Relaxed structures from a DFT study of a free-standing 1.33 nm diameter [111] nanowire of RuAl (Pm-3m); 54 atoms per repeat

They can include metastable forms, forms that only their symmetry keeps from distorting, and reference structures, such as a clean host or a free molecule. Many lattices were held, and may come from another functional.

A wire (27 Al and 27 Ru atoms), relaxed in PBEsol:
54
Lattice="5.1668 0 0 0 23.3 0 0 -11.65 20.1784" pbc="T F F"
Al 2.583 5.825 4.549
Al 0.997 3.465 4.577
Ru 3.566 3.479 4.639
Ru 0 5.825 4.557
Ru 1.601 8.171 4.639
Al 4.169 8.185 4.577
Al 2.545 2.171 6.632
Ru 5.149 2.232 6.565
Ru 0.017 9.418 6.565
Al 2.622 9.479 6.632
Ru 1.754 4.63 6.663
Al 4.331 4.644 6.661
Al 0.836 7.006 6.661
Ru 3.413 7.02 6.663
Ru 1.739 0.977 8.739
Al 4.344 1.004 8.653
Al 0.861 3.39 8.683
Ru 3.444 3.417 8.699
Ru 0 5.825 8.705
Al 2.583 5.825 8.722
Ru 1.722 8.233 8.699
Al 4.306 8.26 8.683
Al 0.823 10.646 8.653
Ru 3.428 10.673 8.739
Al 0.725 -0.129 10.801
Ru 3.323 -0.068 10.782
Al 2.557 2.266 10.78
Ru 5.134 2.26 10.768
Ru 1.722 4.626 10.782
Al 4.305 4.641 10.773
Al 0.861 7.009 10.773
Ru 3.445 7.024 10.782
Ru 0.033 9.39 10.767
Al 2.609 9.384 10.78
Ru 1.844 11.718 10.782
Al 4.442 11.779 10.801
Al 0.886 3.447 12.826
Ru 3.476 3.455 12.837
Ru 1.691 8.195 12.837
Al 4.281 8.203 12.826
Ru 1.721 1.034 12.855
Al 4.305 1.027 12.859
Ru 0 5.825 12.869
Al 2.583 5.825 12.901
Al 0.862 10.623 12.859
Ru 3.445 10.616 12.855
Ru 0.121 2.278 14.846
Ru 5.046 9.372 14.846
Al 2.719 2.231 14.889
Al 2.448 9.419 14.889
Ru 1.705 4.57 14.963
Al 4.267 4.658 14.982
Al 0.9 6.992 14.982
Ru 3.462 7.08 14.963

A wire (27 Al and 27 Ru atoms), relaxed in r2SCAN:
54
Lattice="5.1668 0 0 0 23.3 0 0 -11.65 20.1784" pbc="T F F"
Ru 0 5.825 4.523
Ru 3.483 3.448 4.584
Al 0.927 3.472 4.596
Al 2.583 5.825 4.57
Ru 1.684 8.202 4.584
Al 4.239 8.178 4.596
Al 2.535 2.203 6.629
Ru 5.134 2.197 6.556
Al 4.309 4.616 6.62
Al 0.858 7.034 6.62
Al 2.632 9.448 6.629
Ru 0.033 9.453 6.556
Ru 1.729 4.634 6.657
Ru 3.438 7.016 6.657
Ru 1.754 0.951 8.715
Al 4.353 1.017 8.682
Al 0.861 3.37 8.672
Ru 3.444 3.414 8.697
Ru 0 5.825 8.688
Al 2.583 5.825 8.718
Ru 1.723 8.236 8.698
Al 4.306 8.28 8.672
Al 0.813 10.633 8.682
Ru 3.413 10.699 8.715
Al 0.793 -0.109 10.799
Ru 3.405 -0.131 10.783
Al 2.577 2.216 10.777
Ru 5.158 2.258 10.775
Ru 1.721 4.612 10.789
Al 4.304 4.637 10.774
Al 0.862 7.013 10.774
Ru 3.445 7.038 10.789
Ru 0.008 9.392 10.775
Al 2.59 9.434 10.778
Ru 1.762 11.781 10.783
Al 4.373 11.76 10.799
Al 4.303 1.045 12.849
Ru 3.452 3.448 12.836
Ru 1.715 8.202 12.836
Al 0.864 10.605 12.849
Ru 1.72 1.005 12.873
Al 0.867 3.426 12.871
Ru 0 5.825 12.871
Al 2.583 5.825 12.923
Al 4.3 8.225 12.871
Ru 3.447 10.645 12.873
Ru 0.038 2.245 14.899
Al 2.649 2.245 14.874
Al 2.518 9.405 14.874
Ru 5.129 9.405 14.899
Ru 1.693 4.58 14.998
Al 4.261 4.639 14.956
Al 0.906 7.011 14.956
Ru 3.474 7.07 14.998

A wire (27 Al and 27 Ru atoms, net moment 9.6 μB), relaxed in r2SCAN:
54
Lattice="5.1668 0 0 0 23.3 0 0 -11.65 20.1784" pbc="T F F"
Ru 0 5.825 4.508
Al 2.583 5.825 4.543
Ru 3.53 3.448 4.601
Al 0.959 3.468 4.573
Ru 1.636 8.202 4.601
Al 4.208 8.182 4.573
Ru 5.139 2.206 6.545
Ru 0.028 9.444 6.545
Al 2.539 2.185 6.643
Ru 1.744 4.625 6.635
Al 4.327 4.637 6.636
Al 0.84 7.013 6.636
Ru 3.423 7.025 6.635
Al 2.628 9.465 6.644
Ru 1.75 0.946 8.727
Al 4.35 1.021 8.66
Al 0.861 3.377 8.676
Ru 3.444 3.411 8.695
Ru 0 5.825 8.702
Al 2.583 5.825 8.703
Ru 1.722 8.239 8.695
Al 4.305 8.273 8.676
Al 0.817 10.629 8.66
Ru 3.417 10.704 8.727
Al 0.762 -0.131 10.806
Ru 3.357 -0.116 10.775
Al 2.559 2.241 10.787
Ru 5.142 2.233 10.778
Ru 1.721 4.624 10.783
Al 4.304 4.624 10.782
Al 0.862 7.026 10.782
Ru 3.446 7.026 10.783
Ru 0.024 9.417 10.778
Al 2.608 9.409 10.787
Ru 1.81 11.766 10.775
Al 4.405 11.781 10.806
Al 0.882 3.429 12.845
Al 4.284 8.221 12.845
Ru 1.719 0.992 12.88
Al 4.302 1.021 12.862
Ru 3.466 3.433 12.856
Ru 0 5.825 12.876
Al 2.583 5.825 12.915
Ru 1.701 8.217 12.856
Al 0.865 10.629 12.862
Ru 3.448 10.658 12.88
Al 2.678 2.227 14.889
Ru 0.083 2.259 14.891
Al 2.489 9.423 14.889
Ru 5.084 9.391 14.891
Ru 1.697 4.567 14.995
Al 4.265 4.66 14.964
Al 0.902 6.99 14.964
Ru 3.47 7.083 14.995
